Relaxed point defects in Cd3TeS2 (Cmc21)

Each is one defect in a periodic cell, named by the atoms that it adds and removes. Nearby atoms may have rearranged, and its site needn't be the most stable one. Unless it was free, the lattice is the bulk crystal's, which may come from another functional.

Cd in place of one S atom (Cd25S15Te8, charge -2), relaxed in r2SCAN:
48
Lattice="0 -7.4515 7.0346 0 -7.4515 -7.0346 12.9662 0 0" pbc="T T T"
Te 0.028 -5.074 -4.492
Te 6.682 -8.772 -4.392
S 10.79 -8.759 -4.397
S 8.95 -4.99 -4.388
S 2.277 -8.299 -4.329
Cd 4.195 -9.862 -3.685
Cd 0.165 -9.567 -3.726
Cd 6.688 -6.027 -3.473
Cd 8.853 -10.174 -3.387
Cd 10.786 -6.398 -3.432
Cd 2.589 -5.579 -3.298
S 4.254 -9.838 -1.157
Te 6.377 -13.577 -1.015
Te 0.063 -2.431 -0.955
S 10.693 -13.76 -0.886
Te 12.952 -9.881 -0.913
S 10.781 -6.271 -0.874
S 8.725 -2.555 -0.899
S 8.693 -10.049 -0.828
S 2.219 -6.261 -0.789
Te 6.525 -6.29 -0.617
S 4.298 -2.428 -0.612
Cd 12.896 -12.636 -0.271
Cd 0.021 -5.158 -0.195
Cd 6.578 -1.323 -0.172
Cd 3.77 -12.183 -0.064
Cd 6.425 -9.07 -0.081
Cd 8.696 -12.459 0.111
Cd 2.375 -8.667 0.05
Cd 10.614 -8.64 0.073
Cd 4.167 -4.872 0.125
Cd 8.839 -4.899 0.103
Cd 10.685 -1.233 0.073
Cd 2.317 -1.035 0.187
Cd 4.88 -12.081 2.302
S 10.657 -8.667 2.63
S 2.1 -8.631 2.585
Te 12.896 -4.879 2.609
Te 6.167 -9.142 2.743
S 8.67 -5.062 2.651
S 4.286 -4.919 2.676
Cd 12.875 -9.79 3.215
Cd 6.444 -6.301 3.211
Cd 2.252 -6.254 3.405
Cd 8.703 -10.085 3.554
Cd 10.656 -6.311 3.602
Cd 3.443 -10.372 4.023
S 2.038 -6.308 5.929

Cd in place of one S atom (Cd25S15Te8, charge -4), loosely relaxed in r2SCAN:
48
Lattice="0 -7.4515 7.0346 0 -7.4515 -7.0346 12.9662 0 0" pbc="T T T"
S 2.097 -8.84 -4.435
S 10.725 -8.671 -4.414
S 8.422 -4.95 -4.404
Te 6.625 -8.537 -4.297
Te 12.807 -5.185 -4.3
Cd 5.575 -5.315 -4.117
Cd 12.88 -9.778 -3.663
Cd 4.273 -9.921 -3.599
Cd 8.782 -10.038 -3.458
Cd 10.373 -6.254 -3.49
Cd 3.271 -6.732 -3.231
S 2.156 -13.695 -0.997
Te 6.503 -13.601 -1.014
S 4.332 -9.92 -1.034
Te 6.467 -6.066 -1.049
S 8.72 -9.979 -0.882
S 10.692 -6.277 -0.888
Te 0.024 -2.467 -0.949
S 8.722 -2.52 -0.913
S 10.736 -13.702 -0.842
Te 0.021 -9.896 -0.842
S 2.204 -6.282 -0.749
S 4.347 -2.402 -0.601
Cd 6.484 -8.767 -0.293
Cd 12.939 -5.223 -0.246
Cd 0.025 -12.649 -0.074
Cd 6.593 -1.36 -0.028
Cd 8.751 -12.344 0.132
Cd 10.641 -8.625 0.103
Cd 4.179 -4.876 0.087
Cd 8.727 -4.917 0.068
Cd 10.68 -1.204 0.064
Cd 2.302 -1.07 0.092
Cd 4.215 -12.309 0.229
Cd 2.442 -8.659 0.159
Cd 2.747 -11.777 2.435
Te 6.572 -8.637 2.527
Te 12.846 -5.034 2.595
S 8.785 -4.936 2.624
S 10.816 -8.739 2.663
S 2.313 -8.62 2.69
S 4.282 -4.902 2.65
Cd 0.136 -9.85 3.229
Cd 6.526 -5.965 3.234
Cd 8.787 -10.074 3.53
Cd 2.259 -6.255 3.503
Cd 10.624 -6.39 3.645
Cd 4.562 -10.306 3.868

Cd in place of one S atom (Cd25S15Te8, charge +3, atomic moments summing to 0.5 μB), loosely relaxed in r2SCAN:
48
Lattice="0 -7.4515 7.0346 0 -7.4515 -7.0346 12.9662 0 0" pbc="T T T"
Te 12.946 -4.983 -4.475
Te 6.518 -8.838 -4.417
S 2.2 -8.738 -4.385
S 8.868 -4.908 -4.411
S 10.801 -8.702 -4.346
Cd 12.963 -9.853 -3.667
Cd 4.179 -10.049 -3.47
Cd 7.029 -6.309 -3.544
Cd 8.865 -10.091 -3.415
Cd 10.614 -6.411 -3.355
Cd 1.815 -6.623 -3.202
S 2.195 -13.744 -0.962
S 10.697 -13.75 -0.863
Te 6.547 -13.62 -0.87
S 8.753 -9.954 -0.877
S 4.304 -9.881 -0.923
S 10.769 -6.268 -0.859
Te 6.485 -6.13 -0.867
Te 0.081 -9.912 -0.821
S 2.187 -6.134 -0.817
S 4.292 -2.458 -0.775
S 8.734 -2.543 -0.826
Te 0.007 -2.425 -0.821
Cd 12.905 -12.709 -0.368
Cd 4.211 -12.346 -0.324
Cd 6.554 -8.884 -0.243
Cd 6.562 -1.437 -0.182
Cd 12.897 -5.126 -0.113
Cd 2.376 -8.484 -0.001
Cd 8.845 -12.29 0.068
Cd 10.684 -8.626 0.099
Cd 8.842 -4.897 0.119
Cd 4.196 -4.838 0.08
Cd 10.642 -1.177 0.147
Cd 2.301 -1.143 0.112
Cd 2.403 -11.232 1.613
Te 6.559 -8.801 2.583
S 2.174 -8.722 2.613
S 10.706 -8.687 2.635
S 4.298 -4.969 2.626
Te 12.889 -5.098 2.674
S 8.708 -4.968 2.65
Cd 6.52 -6.045 3.32
Cd 12.843 -9.65 3.481
Cd 2.293 -6.22 3.513
Cd 10.563 -6.368 3.637
Cd 8.842 -10.047 3.701
Cd 4.255 -9.432 3.849

Cd in place of one S atom (Cd25S15Te8, charge -1, atomic moments summing to 0.5 μB), relaxed in r2SCAN:
48
Lattice="0 -7.4515 7.0346 0 -7.4515 -7.0346 12.9662 0 0" pbc="T T T"
Te 0.016 -5.046 -4.474
Te 6.603 -8.832 -4.419
S 10.768 -8.734 -4.406
S 8.907 -4.968 -4.408
S 2.267 -8.293 -4.27
Cd 0.128 -9.565 -3.707
Cd 4.131 -9.902 -3.597
Cd 6.746 -6.135 -3.625
Cd 8.852 -10.151 -3.413
Cd 10.766 -6.376 -3.433
Cd 2.533 -5.665 -3.257
Te 6.554 -13.656 -1.092
S 4.253 -9.896 -1.06
S 2.151 -13.709 -1.005
S 10.753 -13.739 -0.894
S 8.687 -10.013 -0.858
Te 12.943 -9.865 -0.898
S 10.774 -6.256 -0.881
S 8.727 -2.55 -0.922
Te 0.068 -2.418 -0.923
Te 6.469 -6.227 -0.771
S 2.197 -6.272 -0.747
S 4.249 -2.434 -0.6
Cd 12.95 -12.61 -0.256
Cd 4.152 -12.338 -0.228
Cd 0 -5.146 -0.152
Cd 6.551 -1.403 -0.204
Cd 6.448 -8.988 -0.111
Cd 8.788 -12.401 0.082
Cd 2.345 -8.675 0.09
Cd 10.611 -8.617 0.075
Cd 8.809 -4.904 0.052
Cd 10.674 -1.213 0.062
Cd 4.126 -4.87 0.158
Cd 2.296 -1.021 0.241
Cd 4.82 -12.038 2.351
S 2.087 -8.654 2.633
S 10.631 -8.643 2.63
S 8.659 -5.038 2.6
Te 6.14 -9.117 2.699
S 4.276 -4.935 2.702
Te 12.924 -4.889 2.653
Cd 6.452 -6.283 3.134
Cd 12.829 -9.765 3.25
Cd 8.671 -10.042 3.536
Cd 2.257 -6.288 3.484
Cd 10.641 -6.283 3.592
Cd 3.355 -10.407 4.082

Cd in place of one Te atom (Cd25S16Te7, charge +4), loosely relaxed in r2SCAN:
48
Lattice="0 -7.4515 7.0346 0 -7.4515 -7.0346 12.9662 0 0" pbc="T T T"
Cd 12.962 -7.804 -5.895
Te 6.484 -8.608 -4.431
S 2.035 -8.512 -4.443
S 10.923 -8.514 -4.448
S 4.231 -4.877 -4.427
S 8.737 -4.875 -4.423
Cd 6.484 -5.858 -3.721
Cd 4.301 -10.011 -3.417
Cd 8.666 -10.007 -3.411
Cd 12.958 -9.821 -3.357
Cd 2.785 -6.442 -3.204
Cd 10.179 -6.445 -3.201
Te 6.486 -13.57 -0.895
Cd 0.008 -12.51 -0.887
S 4.237 -9.943 -0.901
S 8.723 -9.948 -0.895
Te 6.483 -6.2 -0.929
S 4.398 -2.64 -0.898
S 8.562 -2.643 -0.897
Te 0.002 -2.443 -0.896
S 2.192 -13.742 -0.753
S 10.788 -13.742 -0.752
S 2.198 -6.206 -0.811
S 10.766 -6.209 -0.809
Te 12.964 -9.808 -0.583
Cd 6.48 -8.917 -0.22
Cd 6.48 -1.373 -0.198
Cd 12.964 -5.206 -0.064
Cd 2.6 -1.266 -0.034
Cd 10.367 -1.27 -0.049
Cd 4.185 -12.294 0.056
Cd 8.793 -12.302 0.06
Cd 4.23 -4.955 0.148
Cd 2.425 -8.556 0.156
Cd 10.535 -8.559 0.157
Cd 8.735 -4.956 0.153
Te 6.476 -8.698 2.576
S 2.291 -8.605 2.704
S 10.669 -8.604 2.704
S 4.28 -4.874 2.673
S 8.689 -4.872 2.679
Te 0.005 -5.032 2.772
Cd 6.485 -5.998 3.337
Cd 12.962 -9.04 3.435
Cd 4.242 -9.996 3.612
Cd 8.712 -9.992 3.611
Cd 2.448 -6.255 3.676
Cd 10.527 -6.251 3.675

Cd in place of one Te atom (Cd25S16Te7, charge -2), relaxed in r2SCAN:
48
Lattice="0 -7.4515 7.0346 0 -7.4515 -7.0346 12.9662 0 0" pbc="T T T"
Cd 12.592 -5.341 -4.662
S 4.345 -4.869 -4.491
Te 6.486 -8.83 -4.409
S 10.624 -8.762 -4.367
S 8.615 -5.008 -4.396
S 2.114 -8.294 -4.349
Cd 12.954 -9.624 -3.769
Cd 6.438 -6.079 -3.755
Cd 3.991 -9.814 -3.515
Cd 8.804 -10.188 -3.385
Cd 2.108 -5.496 -3.393
Cd 10.637 -6.327 -3.228
S 10.667 -13.792 -1.032
S 2.31 -13.749 -1.04
Te 0.033 -9.958 -0.968
S 4.277 -9.94 -0.954
Te 6.452 -13.633 -0.905
S 2.148 -6.208 -0.879
Te 6.413 -6.172 -0.914
S 8.675 -2.581 -0.875
S 4.229 -2.493 -0.916
S 8.713 -10.032 -0.832
Te 12.939 -2.441 -0.796
S 10.657 -6.388 -0.63
Cd 0.049 -12.787 -0.218
Cd 6.499 -8.913 -0.204
Cd 6.467 -1.472 -0.209
Cd 12.876 -5.196 -0.125
Cd 4.116 -12.311 -0.002
Cd 2.291 -8.607 -0.01
Cd 8.83 -12.431 0.09
Cd 4.094 -4.859 0.054
Cd 8.738 -4.927 0.138
Cd 2.286 -1.107 0.148
Cd 10.583 -1.144 0.129
Cd 10.729 -8.785 0.231
S 2.349 -8.649 2.549
Te 6.665 -8.72 2.62
S 4.244 -4.796 2.605
S 11.097 -9.04 2.738
S 8.706 -5.085 2.679
Te 12.916 -5.019 2.693
Cd 6.405 -5.981 3.313
Cd 0.673 -10.402 3.509
Cd 4.312 -9.954 3.533
Cd 10.668 -6.622 3.475
Cd 2.342 -6.29 3.461
Cd 8.977 -10.132 3.599

Cd in place of one Te atom (Cd25S16Te7, charge -4), relaxed in r2SCAN:
48
Lattice="0 -7.4515 7.0346 0 -7.4515 -7.0346 12.9662 0 0" pbc="T T T"
Cd 0.072 -6.689 -5.02
S 2.396 -8.75 -4.417
Te 6.46 -8.79 -4.368
S 10.559 -8.686 -4.396
S 4.349 -4.926 -4.382
S 8.658 -4.919 -4.376
Cd 12.959 -9.5 -3.883
Cd 6.502 -6.026 -3.717
Cd 4.165 -10.137 -3.385
Cd 8.778 -10.09 -3.4
Cd 10.952 -5.886 -3.399
Cd 2.036 -5.797 -3.318
Te 12.948 -2.457 -1.217
Te 12.96 -9.638 -1.068
S 2.183 -13.631 -0.952
S 10.742 -13.618 -0.978
Te 6.485 -6.141 -0.868
S 4.242 -2.457 -0.872
S 8.733 -2.433 -0.861
Te 6.474 -13.589 -0.841
S 4.267 -9.973 -0.822
S 8.694 -9.958 -0.831
S 10.729 -6.177 -0.764
S 2.242 -6.195 -0.697
Cd 6.478 -8.892 -0.158
Cd 6.481 -1.444 -0.172
Cd 12.964 -5.037 -0.104
Cd 4.077 -12.371 0.123
Cd 8.862 -12.35 0.121
Cd 12.914 -12.244 0.071
Cd 4.168 -4.807 0.122
Cd 8.811 -4.797 0.096
Cd 2.126 -1.115 0.078
Cd 10.851 -1.074 0.097
Cd 2.304 -8.584 0.192
Cd 10.653 -8.547 0.17
S 8.655 -4.986 2.648
S 2.1 -8.776 2.686
Te 6.487 -8.804 2.668
S 10.853 -8.738 2.664
S 4.317 -5.027 2.666
Te -0.001 -4.925 2.71
Cd 0.008 -11.334 2.865
Cd 6.5 -6.097 3.367
Cd 10.656 -6.389 3.525
Cd 4.075 -10.02 3.583
Cd 8.912 -10.007 3.596
Cd 2.296 -6.419 3.555

Cd in place of one Te atom (Cd25S16Te7, charge +1, atomic moments summing to 0.4 μB), relaxed in r2SCAN:
48
Lattice="0 -7.4515 7.0346 0 -7.4515 -7.0346 12.9662 0 0" pbc="T T T"
S 2.165 -8.678 -4.43
Te 6.466 -8.736 -4.411
S 10.752 -8.622 -4.406
Cd 12.868 -5.111 -4.428
S 4.238 -4.915 -4.43
S 8.729 -4.939 -4.413
Cd 12.915 -9.762 -3.692
Cd 6.495 -5.993 -3.748
Cd 4.154 -10.036 -3.461
Cd 8.804 -9.995 -3.442
Cd 2.637 -6.485 -3.353
Cd 10.571 -6.314 -3.299
S 2.265 -13.733 -0.938
S 10.821 -13.68 -0.86
Te 6.498 -13.608 -0.891
S 4.255 -9.968 -0.907
S 8.684 -9.983 -0.888
Te 12.943 -9.87 -0.879
S 2.208 -6.238 -0.904
Te 6.481 -6.158 -0.924
S 4.274 -2.526 -0.88
S 8.696 -2.514 -0.859
Te 12.963 -2.491 -0.899
S 10.685 -6.267 -0.777
Cd 0.108 -12.606 -0.211
Cd 6.474 -8.895 -0.219
Cd 12.925 -5.239 -0.211
Cd 6.481 -1.432 -0.194
Cd 4.169 -12.339 0.03
Cd 2.315 -8.627 0.038
Cd 2.333 -1.173 0.042
Cd 8.832 -12.349 0.054
Cd 10.599 -8.646 0.096
Cd 4.182 -4.887 0.064
Cd 8.755 -4.861 0.13
Cd 10.633 -1.145 0.07
S 2.235 -8.689 2.601
Te 6.478 -8.749 2.603
Te 0.012 -5.044 2.606
S 4.284 -4.934 2.607
S 10.701 -8.676 2.656
S 8.697 -4.92 2.673
Cd 6.487 -6.017 3.328
Cd 12.956 -9.334 3.444
Cd 8.757 -10.051 3.635
Cd 4.189 -10.012 3.62
Cd 2.367 -6.295 3.55
Cd 10.631 -6.273 3.613

Cd in place of one Te atom (Cd25S16Te7, charge +3, atomic moments summing to 0.5 μB), loosely relaxed in r2SCAN:
48
Lattice="0 -7.4515 7.0346 0 -7.4515 -7.0346 12.9662 0 0" pbc="T T T"
Cd 12.963 -7.357 -5.555
Te 6.483 -8.652 -4.414
S 2.109 -8.627 -4.39
S 10.856 -8.627 -4.393
S 4.231 -4.885 -4.434
S 8.737 -4.882 -4.433
Cd 6.484 -5.898 -3.753
Cd 4.239 -10.017 -3.427
Cd 8.725 -10.018 -3.421
Cd 12.964 -9.93 -3.441
Cd 2.803 -6.495 -3.233
Cd 10.157 -6.498 -3.23
S 2.267 -13.705 -0.873
S 10.708 -13.706 -0.873
Te 6.485 -13.589 -0.898
S 4.249 -9.925 -0.897
S 8.713 -9.927 -0.891
Te 6.484 -6.168 -0.942
S 4.338 -2.575 -0.877
S 8.624 -2.578 -0.875
S 2.199 -6.223 -0.845
S 10.766 -6.224 -0.844
Te 0 -2.36 -0.796
Te 12.963 -9.891 -0.656
Cd 0.004 -12.63 -0.491
Cd 6.48 -8.882 -0.218
Cd -0.001 -5.143 -0.163
Cd 6.481 -1.396 -0.182
Cd 4.198 -12.284 0.036
Cd 8.777 -12.287 0.038
Cd 2.511 -1.186 0.022
Cd 10.452 -1.189 0.016
Cd 2.372 -8.585 0.131
Cd 10.591 -8.585 0.132
Cd 4.208 -4.916 0.106
Cd 8.759 -4.918 0.113
Te 6.478 -8.721 2.588
S 4.295 -4.883 2.634
S 8.673 -4.885 2.641
S 2.266 -8.646 2.678
S 10.696 -8.647 2.678
Te 0.002 -5.098 2.66
Cd 6.482 -6.009 3.33
Cd 12.964 -9.082 3.537
Cd 4.223 -9.998 3.628
Cd 8.736 -9.994 3.63
Cd 2.431 -6.264 3.591
Cd 10.542 -6.263 3.591

Cd in place of one Te atom (Cd25S16Te7, charge -1, atomic moments summing to 0.5 μB), relaxed in r2SCAN:
48
Lattice="0 -7.4515 7.0346 0 -7.4515 -7.0346 12.9662 0 0" pbc="T T T"
Cd 12.636 -5.313 -4.694
S 4.35 -4.878 -4.465
Te 6.498 -8.82 -4.406
S 10.668 -8.813 -4.384
S 8.646 -4.99 -4.396
S 2.111 -8.303 -4.329
Cd 0.034 -9.671 -3.735
Cd 6.457 -6.074 -3.732
Cd 4.01 -9.815 -3.503
Cd 8.792 -10.193 -3.392
Cd 10.562 -6.432 -3.384
Cd 2.14 -5.521 -3.331
S 10.607 -13.812 -1.026
S 2.225 -13.723 -0.943
Te 6.433 -13.639 -0.908
Te 0.031 -9.941 -0.913
S 4.269 -9.949 -0.94
Te 6.417 -6.171 -0.9
S 8.67 -2.588 -0.891
S 4.227 -2.498 -0.895
S 8.711 -10.016 -0.845
S 10.712 -6.358 -0.79
S 2.161 -6.218 -0.841
Te 12.945 -2.445 -0.81
Cd 12.872 -12.757 -0.357
Cd 6.488 -8.912 -0.207
Cd 6.468 -1.479 -0.204
Cd 12.9 -5.187 -0.103
Cd 4.114 -12.313 0.02
Cd 2.32 -8.613 0.04
Cd 8.784 -12.404 0.084
Cd 8.774 -4.951 0.081
Cd 4.107 -4.86 0.091
Cd 10.578 -1.188 0.105
Cd 10.699 -8.728 0.201
Cd 2.293 -1.128 0.17
Te 6.661 -8.715 2.613
S 2.375 -8.627 2.595
S 8.714 -5.077 2.631
S 4.236 -4.805 2.643
S 11.082 -8.998 2.701
Te 12.914 -5.036 2.707
Cd 6.419 -5.979 3.304
Cd 0.73 -10.386 3.52
Cd 10.642 -6.605 3.467
Cd 2.341 -6.277 3.544
Cd 8.973 -10.082 3.587
Cd 4.338 -9.961 3.555

Cd in place of one Te atom (Cd25S16Te7, charge -3, atomic moments summing to 0.5 μB), relaxed in r2SCAN:
48
Lattice="0 -7.4515 7.0346 0 -7.4515 -7.0346 12.9662 0 0" pbc="T T T"
S 10.479 -8.871 -4.512
S 2.162 -8.559 -4.532
Cd 0.123 -6.18 -4.542
Te 6.421 -8.8 -4.369
S 8.802 -4.981 -4.368
S 4.463 -4.902 -4.424
Cd 12.871 -9.524 -3.88
Cd 6.598 -6.039 -3.73
Cd 3.976 -9.937 -3.47
Cd 8.685 -10.199 -3.38
Cd 10.732 -6.465 -3.392
Cd 2.271 -5.488 -3.089
Te 12.898 -2.505 -1.244
Te 12.937 -9.707 -1.07
S 2.107 -13.651 -0.896
S 10.787 -13.669 -0.932
S 4.233 -9.986 -0.896
Te 6.458 -6.159 -0.887
S 4.245 -2.489 -0.893
S 8.666 -2.511 -0.902
Te 6.466 -13.599 -0.84
S 8.681 -9.995 -0.831
S 10.682 -6.243 -0.795
S 2.254 -6.182 -0.597
Cd 6.445 -8.913 -0.203
Cd 6.465 -1.445 -0.172
Cd 12.915 -5.09 -0.145
Cd 2.133 -1.19 -0.041
Cd 10.734 -1.163 -0.015
Cd 4.057 -12.381 0.081
Cd 8.869 -12.393 0.104
Cd 12.909 -12.302 0.131
Cd 2.302 -8.615 0.121
Cd 8.777 -4.856 0.111
Cd 10.642 -8.599 0.186
Cd 4.203 -4.804 0.202
Te 6.565 -8.772 2.622
S 10.929 -8.81 2.67
S 2.243 -8.684 2.654
S 8.665 -5.076 2.66
S 4.276 -4.906 2.739
Te 12.919 -4.937 2.669
Cd 0.526 -10.812 2.776
Cd 6.445 -6.066 3.373
Cd 4.209 -9.993 3.562
Cd 8.94 -10.04 3.572
Cd 10.681 -6.456 3.56
Cd 2.25 -6.304 3.591

Te in place of one Cd atom (Cd47S32Te17, charge +2), relaxed in r2SCAN:
96
Lattice="0 -14.903 0 -12.9662 -7.4515 0 0 -7.4515 -14.0692" pbc="T T T"
Cd -8.807 -27.216 -13.97
Cd -10.635 -23.481 -13.975
Cd -2.312 -23.511 -13.982
Cd -8.822 -19.779 -14
Cd -4.158 -19.765 -13.97
Cd -10.653 -16.059 -13.982
Cd -2.329 -16.03 -13.975
Cd -4.143 -12.328 -14
S -10.756 -23.552 -11.407
Te -6.464 -23.632 -11.42
Te -12.964 -19.901 -11.422
S -8.718 -19.832 -11.444
S -4.282 -19.813 -11.412
Te -6.499 -16.181 -11.421
S -10.754 -16.1 -11.42
S -2.208 -16.101 -11.408
S -8.682 -12.359 -11.411
S -4.246 -12.381 -11.443
S -2.211 -8.648 -11.42
Te -12.964 -27.411 -11.28
Cd -6.502 -20.889 -10.764
Cd 0.001 -17.184 -10.802
Cd -6.463 -13.437 -10.765
Cd 0.001 -9.708 -10.734
Cd -8.789 -24.894 -10.48
Cd -10.636 -21.182 -10.463
Cd -2.408 -21.212 -10.455
Cd -8.816 -17.478 -10.472
Cd -4.175 -17.444 -10.481
Cd -10.555 -13.761 -10.455
Cd -2.328 -13.731 -10.463
Cd -4.147 -10.026 -10.471
S -10.787 -21.157 -7.902
Te -6.56 -21.051 -7.941
S -8.711 -17.427 -7.911
S -4.304 -17.396 -7.915
Te 0.001 -17.251 -7.862
S -2.177 -13.71 -7.902
Te -6.402 -13.601 -7.941
S -4.253 -9.976 -7.909
S -8.661 -9.942 -7.914
Te 0.001 -9.826 -7.909
S -10.506 -13.669 -7.833
S -2.456 -6.214 -7.834
Te -12.963 -12.669 -7.464
Cd -6.523 -16.32 -7.217
Cd 0 -12.573 -7.193
Cd -6.44 -8.867 -7.216
Cd -10.47 -23.445 -6.867
Cd -8.853 -19.779 -6.921
Cd -4.382 -19.695 -6.859
Cd -10.615 -16.101 -6.898
Cd -2.494 -15.998 -6.866
Cd -4.11 -12.329 -6.921
Cd -8.58 -12.243 -6.861
Cd -2.349 -8.647 -6.9
Te 0.001 -4.956 -4.604
S -8.709 -19.798 -4.372
Te -6.503 -16.155 -4.402
S -10.771 -16.101 -4.36
S -2.258 -16.058 -4.352
Te 0 -12.45 -4.376
S -4.256 -12.348 -4.372
Te -6.461 -8.705 -4.401
S -10.708 -8.606 -4.352
S -2.194 -8.649 -4.361
S -8.672 -12.331 -4.337
S -4.293 -4.88 -4.335
Cd -6.454 -13.431 -3.662
Cd -6.512 -5.98 -3.662
Cd 0 -2.106 -3.743
Cd 0 -9.739 -3.628
Cd -10.56 -13.761 -3.454
Cd -2.405 -6.31 -3.454
Cd -10.634 -21.13 -3.37
Cd -8.802 -17.442 -3.396
Cd -4.205 -17.417 -3.376
Cd -2.331 -13.679 -3.369
Cd -8.761 -9.965 -3.376
Cd -4.162 -9.991 -3.397
S -8.703 -17.398 -0.85
S -10.772 -13.677 -0.925
Te -6.48 -13.598 -0.857
Te -12.965 -9.902 -0.95
S -4.262 -9.947 -0.851
S -2.192 -6.225 -0.925
Te -6.485 -6.147 -0.856
S -10.767 -21.13 -0.816
S -4.267 -17.401 -0.841
S -2.197 -13.678 -0.816
S -8.698 -9.949 -0.841
Te 0.001 -9.887 -0.809
Cd -6.486 -16.337 -0.168
Cd -12.965 -12.621 -0.156
Cd -6.478 -8.886 -0.168
Cd -12.965 -20.068 -0.097

One Cd vacancy (Cd47S32Te16, charge -2), relaxed in r2SCAN:
95
Lattice="0 -14.903 0 -12.9662 -7.4515 0 0 -7.4515 -14.0692" pbc="T T T"
Cd -8.823 -27.241 -13.963
Cd -10.663 -23.509 -13.973
Cd -2.315 -23.514 -13.965
Cd -8.827 -19.789 -13.985
Cd -4.144 -19.79 -13.964
Cd -10.652 -16.064 -13.965
Cd -2.305 -16.056 -13.974
Cd -4.14 -12.338 -13.985
Te -6.487 -23.657 -11.423
S -10.767 -23.576 -11.415
Te 0 -19.935 -11.431
S -8.703 -19.839 -11.422
S -4.252 -19.85 -11.414
Te -6.48 -16.206 -11.423
S -10.75 -16.101 -11.412
S -2.201 -16.124 -11.415
Te -0.001 -12.465 -11.427
S -8.716 -12.398 -11.413
S -4.264 -12.388 -11.422
S -2.217 -8.648 -11.413
Cd -6.475 -20.906 -10.723
Cd -6.493 -13.454 -10.722
Cd -0.001 -9.718 -10.702
Cd -0.001 -17.207 -10.582
Cd -10.646 -21.212 -10.455
Cd -2.321 -13.76 -10.455
Cd -8.827 -24.937 -10.436
Cd -8.82 -17.47 -10.444
Cd -4.141 -17.486 -10.437
Cd -4.147 -10.018 -10.444
Cd -2.307 -21.194 -10.336
Cd -10.662 -13.744 -10.335
S -10.761 -21.159 -7.901
Te -6.481 -21.045 -7.899
S -8.706 -17.419 -7.889
S -4.252 -17.408 -7.891
S -2.206 -13.707 -7.902
S -10.834 -13.634 -7.858
Te -6.485 -13.592 -7.898
S -8.714 -9.955 -7.891
S -4.259 -9.966 -7.889
Te 0 -9.855 -7.888
S -2.132 -6.179 -7.86
Te 0 -17.636 -7.844
Cd -6.472 -16.344 -7.232
Cd 0 -12.594 -7.244
Cd -6.493 -8.894 -7.231
Cd -10.799 -23.578 -7.01
Cd -4.074 -19.81 -6.97
Cd -2.167 -16.127 -7.011
Cd -10.629 -15.943 -6.975
Cd -8.894 -12.358 -6.97
Cd -2.335 -8.489 -6.977
Cd -8.824 -19.791 -6.941
Cd -4.142 -12.339 -6.941
Te 0 -5.047 -4.73
S -8.701 -19.837 -4.373
Te -6.48 -16.196 -4.395
S -10.746 -16.09 -4.394
S -2.186 -16.125 -4.409
Te 0 -12.462 -4.41
S -8.716 -12.39 -4.386
S -4.266 -12.386 -4.373
S -10.781 -8.675 -4.408
Te -6.487 -8.744 -4.394
S -2.221 -8.638 -4.396
S -4.251 -4.939 -4.387
Cd -6.505 -13.447 -3.709
Cd -0.001 -9.704 -3.745
Cd -6.462 -5.995 -3.709
Cd -0.001 -2.449 -3.749
Cd -4.127 -17.473 -3.458
Cd -10.788 -13.665 -3.482
Cd -8.839 -10.021 -3.458
Cd -2.179 -6.213 -3.483
Cd -10.652 -21.226 -3.448
Cd -8.827 -17.453 -3.432
Cd -2.314 -13.774 -3.448
Cd -4.139 -10.001 -3.433
S -10.751 -21.153 -0.882
S -8.706 -17.42 -0.862
S -4.261 -17.42 -0.88
S -10.76 -13.697 -0.889
S -2.217 -13.701 -0.883
Te -6.483 -13.608 -0.873
S -8.706 -9.968 -0.879
S -4.261 -9.968 -0.863
Te -0.001 -9.898 -0.908
Te -6.484 -6.156 -0.873
S -2.208 -6.244 -0.89
Te 0 -2.436 -0.902
Cd -6.48 -16.355 -0.178
Cd 0 -12.632 -0.152
Cd -6.486 -8.903 -0.178
Cd 0 -5.168 -0.186
